Relaxed structures from a DFT study of Al on Si's site next to N on O's site in SiO2 (P3221)

They can include metastable forms, forms that only their symmetry keeps from distorting, and reference structures, such as a clean host or a free molecule. Many lattices were held, and may come from another functional. Learned potentials proposed many of the starting structures, and made any amorphous part.

A supercell with the defect (1 Al, 1 N, 47 O and 23 Si atoms, net moment 2 μB), relaxed in r2SCAN:
72
Lattice="0 -8.5203 -5.416 0 8.5203 -5.416 9.8384 0 -5.416" pbc="T T T"
O 8.079 0.685 -13.874
O 6.293 -1.127 -13.304
O 8.748 3.169 -13.301
Si 9.691 -4.293 -12.713
Si 7.185 0.068 -12.669
Si 9.726 4.275 -12.65
O 8.775 -3.123 -12.154
O 6.182 1.196 -12.071
O 8.801 5.452 -12.034
O 8.137 -0.43 -11.489
O 3.301 -0.557 -11.431
O 5.629 3.649 -11.402
Al 8.926 -1.867 -11.013
Si 3.762 -1.98 -10.846
Si 6.178 2.237 -10.836
Si 8.719 6.54 -10.835
O 7.67 -5.908 -10.208
O 5.215 -1.761 -10.152
O 2.752 2.486 -10.182
O 7.654 2.454 -10.226
O 2.784 -2.502 -9.678
N 7.669 -2.415 -9.665
O 5.209 1.711 -9.653
O 0.277 1.786 -9.693
O 7.727 6.011 -9.677
Si 8.662 -6.464 -9.055
Si 8.66 1.944 -9.068
Si 1.32 -2.298 -9.03
Si 3.75 1.98 -9.016
Si 6.264 6.268 -9.045
Si 6.087 -2.246 -8.904
O 0.823 -3.724 -8.475
O 3.239 0.593 -8.365
O 8.114 0.569 -8.412
O 5.71 4.889 -8.415
O 5.647 -3.662 -8.319
O 8.763 3.048 -7.9
O 3.833 3.122 -7.871
O 3.774 -5.419 -7.836
O 1.392 -1.211 -7.828
O 6.242 -1.133 -7.767
Si 4.762 4.289 -7.255
Si 4.69 -4.288 -7.156
Si 2.311 -0.038 -7.198
Si 7.222 0.027 -7.182
O 1.375 -7.388 -6.582
O 3.772 -3.114 -6.551
O 1.364 1.12 -6.6
O 6.298 1.185 -6.56
O 3.84 5.45 -6.612
O 0.797 -4.884 -6.112
O 0.774 3.623 -6.053
O 5.674 3.692 -6.06
O 3.251 -0.621 -6.018
O 8.176 -0.591 -6.041
Si 1.298 -6.252 -5.434
Si 3.805 -1.995 -5.375
Si 1.288 2.228 -5.426
Si 6.212 2.321 -5.411
O 5.31 -1.759 -4.845
O 0.557 -1.692 -4.77
O 2.743 2.475 -4.773
O 0.335 6.782 -4.769
O 0.279 1.694 -4.287
O 5.219 1.815 -4.24
O 2.935 -2.507 -4.114
Si 1.426 -2.264 -3.571
Si 3.747 1.995 -3.604
O 0.845 -3.659 -2.979
O 3.251 0.597 -2.974
O 1.443 -1.21 -2.338
Si 2.339 -0.001 -1.778

A supercell with the defect (1 Al, 1 N, 47 O and 23 Si atoms, net moment 2 μB), relaxed in HSE06:
72
Lattice="0 -8.5203 -5.416 0 8.5203 -5.416 9.8384 0 -5.416" pbc="T T T"
O 8.075 0.703 -13.87
O 6.305 -1.12 -13.314
O 8.754 3.183 -13.31
Si 9.7 -4.295 -12.716
Si 7.192 0.069 -12.671
Si 9.734 4.275 -12.649
O 8.784 -3.134 -12.149
O 6.188 1.184 -12.062
O 8.814 5.444 -12.022
O 8.143 -0.438 -11.503
O 3.307 -0.567 -11.442
O 5.635 3.635 -11.412
Al 8.931 -1.868 -11.026
Si 3.759 -1.984 -10.847
Si 6.174 2.228 -10.835
Si 8.717 6.533 -10.832
O 7.655 -5.896 -10.196
O 7.64 2.449 -10.214
O 2.736 2.485 -10.168
O 5.202 -1.764 -10.142
O 2.771 -2.5 -9.69
N 7.654 -2.416 -9.674
O 5.193 1.712 -9.663
O 0.259 1.791 -9.705
O 7.715 6.006 -9.687
Si 8.655 -6.452 -9.056
Si 8.658 1.946 -9.068
Si 1.318 -2.294 -9.029
Si 3.745 1.985 -9.015
Si 6.262 6.272 -9.046
Si 6.074 -2.238 -8.897
O 0.831 -3.717 -8.468
O 3.245 0.602 -8.356
O 8.121 0.576 -8.401
O 5.71 4.899 -8.408
O 5.653 -3.651 -8.306
O 3.839 3.129 -7.879
O 8.775 3.053 -7.912
O 3.784 -5.41 -7.847
O 1.403 -1.206 -7.833
O 6.251 -1.123 -7.773
Si 4.766 4.289 -7.256
Si 4.697 -4.29 -7.154
Si 2.32 -0.039 -7.198
Si 7.231 0.027 -7.179
O 1.385 -7.396 -6.571
O 1.375 1.11 -6.592
O 3.847 5.442 -6.604
O 3.781 -3.125 -6.539
O 6.312 1.179 -6.548
O 0.802 -4.895 -6.123
O 0.777 3.608 -6.063
O 5.677 3.682 -6.071
O 3.257 -0.634 -6.027
O 8.18 -0.605 -6.047
Si 1.292 -6.256 -5.434
Si 3.803 -2.001 -5.373
Si 1.285 2.219 -5.426
Si 6.208 2.319 -5.411
O 5.301 -1.759 -4.836
O 0.543 -1.696 -4.759
O 2.728 2.474 -4.762
O 0.321 6.784 -4.753
O 0.266 1.688 -4.3
O 5.205 1.817 -4.253
O 2.924 -2.504 -4.122
Si 1.423 -2.259 -3.57
Si 3.743 2 -3.605
O 0.851 -3.649 -2.967
O 3.256 0.609 -2.964
O 1.45 -1.2 -2.347
Si 2.345 0 -1.778

A supercell with the defect (1 Al, 1 N, 47 O and 23 Si atoms, net moment 2 μB), relaxed in PBEsol:
72
Lattice="0 -8.5203 -5.416 0 8.5203 -5.416 9.8384 0 -5.416" pbc="T T T"
O 8.069 0.663 -13.892
O 6.281 -1.148 -13.275
O 8.731 3.154 -13.282
Si 9.675 -4.293 -12.706
Si 7.174 0.068 -12.666
Si 9.718 4.276 -12.655
O 8.75 -3.105 -12.169
O 6.163 1.203 -12.08
O 8.786 5.465 -12.052
O 8.148 -0.401 -11.477
O 3.287 -0.536 -11.41
O 5.635 3.671 -11.391
Al 8.931 -1.857 -11.007
Si 3.759 -1.973 -10.842
Si 6.181 2.246 -10.834
Si 8.721 6.545 -10.835
O 7.69 -5.901 -10.227
O 5.225 -1.745 -10.164
O 2.768 2.492 -10.201
O 7.672 2.466 -10.241
O 2.797 -2.516 -9.657
N 7.687 -2.392 -9.674
O 0.295 1.769 -9.673
O 7.742 5.996 -9.662
O 5.225 1.708 -9.635
Si 8.664 -6.471 -9.056
Si 8.663 1.939 -9.066
Si 1.318 -2.305 -9.024
Si 3.749 1.973 -9.015
Si 6.267 6.258 -9.04
Si 6.112 -2.252 -8.92
O 0.814 -3.744 -8.483
O 8.115 0.547 -8.428
O 3.234 0.57 -8.381
O 5.704 4.864 -8.43
O 5.66 -3.684 -8.347
O 8.739 3.035 -7.877
O 3.808 3.109 -7.852
O 3.764 -5.426 -7.824
O 1.371 -1.224 -7.805
O 6.233 -1.151 -7.75
Si 4.749 4.287 -7.253
Si 4.696 -4.282 -7.165
Si 2.302 -0.038 -7.194
Si 7.216 0.024 -7.184
O 1.352 -7.374 -6.604
O 3.772 -3.094 -6.575
O 1.346 1.133 -6.614
O 6.282 1.196 -6.581
O 3.82 5.463 -6.627
O 0.783 -4.862 -6.086
O 3.25 -0.599 -5.998
O 8.175 -0.57 -6.022
O 0.775 3.647 -6.04
O 5.666 3.71 -6.043
Si 1.296 -6.248 -5.434
Si 3.813 -1.988 -5.376
Si 1.293 2.238 -5.425
Si 6.216 2.325 -5.413
O 5.328 -1.743 -4.851
O 0.585 -1.676 -4.791
O 2.764 2.486 -4.79
O 0.35 6.792 -4.779
O 0.3 1.692 -4.267
O 5.241 1.8 -4.224
O 2.954 -2.525 -4.106
Si 1.433 -2.272 -3.576
Si 3.754 1.989 -3.604
O 0.839 -3.679 -3.004
O 3.251 0.579 -2.986
O 1.43 -1.226 -2.325
Si 2.328 0 -1.779

A supercell with the defect (1 Al, 1 N, 47 O and 23 Si atoms, net moment 2 μB), relaxed in RPBE:
72
Lattice="0 -8.5203 -5.416 0 8.5203 -5.416 9.8384 0 -5.416" pbc="T T T"
O 8.07 0.638 -13.905
O 6.26 -1.156 -13.259
O 8.716 3.134 -13.262
Si 9.669 -4.294 -12.7
Si 7.168 0.065 -12.665
Si 9.705 4.276 -12.655
O 8.729 -3.108 -12.174
O 6.158 1.217 -12.089
O 8.759 5.469 -12.064
O 8.144 -0.392 -11.468
O 3.286 -0.525 -11.407
O 5.64 3.691 -11.381
Al 8.928 -1.856 -11.011
Si 3.762 -1.968 -10.841
Si 6.193 2.258 -10.834
Si 8.719 6.55 -10.837
O 7.709 -5.897 -10.234
O 5.242 -1.734 -10.177
O 2.786 2.504 -10.209
O 7.693 2.484 -10.25
N 7.699 -2.419 -9.655
O 0.315 1.758 -9.655
O 7.748 5.994 -9.653
O 2.811 -2.518 -9.642
O 5.247 1.706 -9.624
Si 8.671 -6.485 -9.051
Si 8.674 1.935 -9.067
Si 1.319 -2.309 -9.024
Si 3.76 1.968 -9.015
Si 6.265 6.253 -9.036
Si 6.108 -2.257 -8.918
O 0.814 -3.755 -8.485
O 5.655 -3.698 -8.358
O 8.121 0.529 -8.446
O 3.24 0.552 -8.399
O 5.707 4.845 -8.434
O 8.735 3.02 -7.86
O 3.754 -5.439 -7.813
O 1.351 -1.221 -7.801
O 3.802 3.096 -7.833
O 6.22 -1.155 -7.742
Si 4.688 -4.283 -7.163
Si 2.297 -0.033 -7.2
Si 7.215 0.028 -7.191
Si 4.747 4.284 -7.245
O 1.341 -7.363 -6.613
O 3.753 -3.09 -6.583
O 1.341 1.154 -6.634
O 6.276 1.21 -6.599
O 3.806 5.464 -6.631
O 0.784 -4.843 -6.066
O 3.25 -0.583 -5.994
O 8.178 -0.552 -6.016
O 0.779 3.673 -6.032
O 5.672 3.728 -6.022
Si 1.303 -6.241 -5.428
Si 3.807 -1.983 -5.376
Si 1.303 2.253 -5.43
Si 6.225 2.329 -5.411
O 5.329 -1.737 -4.854
O 0.589 -1.66 -4.801
O 2.785 2.502 -4.806
O 0.36 6.792 -4.794
O 0.322 1.69 -4.26
O 5.256 1.785 -4.216
O 2.952 -2.533 -4.101
Si 1.422 -2.273 -3.58
Si 3.76 1.982 -3.608
O 0.818 -3.689 -3.023
O 3.243 0.563 -3.003
O 1.408 -1.23 -2.317
Si 2.317 0 -1.782
